Relaxed crystal structures

BaSr3N2Br2 (R-3m), relaxed in r2SCAN:
{"group": "R-3m", "cell": {"a": 7.983, "c": 22.544}, "sites": [["Ba", "6c", 0, 0, 0.2703], ["Sr", "18h", 0.5, 0.5, 0.2736], ["N", "3a", 0, 0, 0], ["N", "9e", 0.5, 0, 0], ["Br", "3b", 0, 0, 0.5], ["Br", "9d", 0.5, 0, 0.5]]}

Ba2CaH6 (Cmce), relaxed in r2SCAN:
{"group": "Cmce", "cell": {"a": 7.89, "b": 11.224, "c": 7.672}, "sites": [["Ba", "8f", 0, 0.1808, 0.3934], ["Ca", "4a", 0, 0, 0], ["H", "8f", 0, 0.0734, 0.7177], ["H", "16g", 0.1643, 0.152, 0.0833]]}

Ba2CaO2I2 (I4/mmm), relaxed in HSEsol:
{"group": "I4/mmm", "cell": {"a": 4.517, "c": 18.151}, "sites": [["Ca", "2a", 0, 0, 0], ["O", "4c", 0, 0.5, 0], ["Ba", "4e", 0, 0, 0.4077], ["I", "4e", 0, 0, 0.1783]]}

BaLuHO2 (Imma), relaxed in r2SCAN:
{"group": "Imma", "cell": {"a": 6.128, "b": 8.255, "c": 6.129}, "sites": [["Lu", "4a", 0, 0, 0], ["Ba", "4e", 0, 0.25, 0.5148], ["H", "4e", 0, 0.25, 0.0629], ["O", "8g", 0.25, 0.9661, 0.25]]}

BaLuHO2 (P31), relaxed in r2SCAN:
{"group": "P3_1", "cell": {"a": 6.078, "c": 14.701}, "sites": [["Lu", "3a", 0.6614, 0.9865, 0], ["Lu", "3a", 0.3378, 0.3402, 0.1669], ["Ba", "3a", 0.6607, 0.0035, 0.2459], ["Ba", "3a", 0.0168, 0.6925, 0.0863], ["H", "3a", 0.035, 0.2347, 0.0709], ["H", "3a", 0.639, 0.4652, 0.2631], ["O", "3a", 0.575, 0.6898, 0.0916], ["O", "3a", 0.5029, 0.1556, 0.0904], ["O", "3a", 0.0956, 0.9947, 0.2434], ["O", "3a", 0.1818, 0.5348, 0.2441]]}

BaLuHO2 (P31), relaxed in HSEsol:
{"group": "P3_1", "cell": {"a": 6.036, "c": 14.572}, "sites": [["Lu", "3a", 0.6611, 0.9847, 0], ["Lu", "3a", 0.3384, 0.3395, 0.1669], ["Ba", "3a", 0.6596, 0.0002, 0.2453], ["Ba", "3a", 0.0192, 0.6942, 0.0865], ["H", "3a", 0.0353, 0.2409, 0.0703], ["H", "3a", 0.6394, 0.4586, 0.2641], ["O", "3a", 0.582, 0.6892, 0.0921], ["O", "3a", 0.4967, 0.1468, 0.0911], ["O", "3a", 0.0902, 0.9939, 0.2431], ["O", "3a", 0.1902, 0.5419, 0.2441]]}

Ba2LuScH2O4 (P3121), relaxed in r2SCAN:
{"group": "P3_121", "cell": {"a": 5.974, "c": 14.485}, "sites": [["Ba", "6c", 0.0097, 0.3405, 0.9194], ["Lu", "3a", 0.3332, 0, "1/3"], ["Sc", "3b", 0.3168, 0, "5/6"], ["O", "6c", 0.0213, 0.8226, 0.9204], ["O", "6c", 0.21, 0.6863, 0.7454], ["H", "6c", 0.1641, 0.6878, 0.2382]]}

Ba2LuScH2O4 (C2), relaxed in r2SCAN:
{"group": "C2", "cell": {"a": 10.324, "b": 5.998, "c": 10.243, "beta": 108.69}, "sites": [["Lu", "2a", 0, 0, 0], ["Lu", "2b", 0, 0.5267, 0.5], ["Sc", "4c", 0.7401, -0.0146, 0.2494], ["Ba", "4c", 0.1298, -0.0044, 0.3737], ["Ba", "4c", 0.3748, 0.0058, 0.1218], ["H", "4c", 0.8805, 0.0212, 0.133], ["H", "4c", 0.8871, 0.2403, 0.3687], ["O", "4c", 0.1343, 0.2565, 0.1177], ["O", "4c", 0.1358, 0.7532, 0.1299], ["O", "4c", 0.6461, -0.0165, 0.3912], ["O", "4c", 0.8872, 0.7592, 0.3565]]}

Ba2LuH3O2 (Cccm), relaxed in r2SCAN:
{"group": "Cccm", "cell": {"a": 13.962, "b": 6.199, "c": 6.126}, "sites": [["Ba", "8l", 0.3907, 0.7674, 0], ["Lu", "4e", 0.25, 0.25, 0], ["O", "8g", 0.2686, 0, 0.25], ["H", "8l", 0.4035, 0.3226, 0], ["H", "4b", 0, 0.5, 0.25]]}

BaLuHO2 (P212121), relaxed in r2SCAN:
{"group": "P2_12_12_1", "cell": {"a": 6.07, "b": 8.664, "c": 6.091}, "sites": [["Lu", "4a", 0.9739, -0.0012, 0.7567], ["Ba", "4a", 0.0176, 0.2521, 0.2594], ["O", "4a", 0.4878, 0.2502, 0.2989], ["O", "4a", 0.7005, 0.9752, 0.5502], ["H", "4a", 0.2851, 0.0177, 0.9698]]}

BaLuHO2 (P1), relaxed in r2SCAN:
{"group": "P1", "cell": {"a": 6.081, "b": 6.086, "c": 10.374, "alpha": 106.25, "beta": 105.9, "gamma": 60.36}, "sites": [["Lu", "1a", 0, 0, 0], ["Lu", "1a", 0.4743, 0.5215, 0.498], ["Lu", "1a", 0.7586, 0.7241, 0.2501], ["Lu", "1a", 0.2715, 0.2437, 0.7507], ["Ba", "1a", 0.1312, 0.1239, 0.3729], ["Ba", "1a", 0.8745, 0.8452, 0.6276], ["Ba", "1a", 0.3635, 0.3927, 0.1213], ["Ba", "1a", 0.627, 0.6185, 0.879], ["H", "1a", 0.8252, 0.9402, 0.1321], ["H", "1a", 0.6122, 0.124, 0.3715], ["H", "1a", 0.8682, 0.3081, 0.6307], ["H", "1a", 0.1483, 0.0823, 0.8672], ["O", "1a", 0.9218, 0.3841, 0.1124], ["O", "1a", 0.3748, 0.8496, 0.1277], ["O", "1a", 0.7001, 0.5781, 0.3915], ["O", "1a", 0.137, 0.6764, 0.3586], ["O", "1a", 0.3144, 0.3829, 0.6013], ["O", "1a", 0.4212, 0.8512, 0.6436], ["O", "1a", 0.6216, 0.169, 0.8814], ["O", "1a", 0.0712, 0.6217, 0.8749]]}
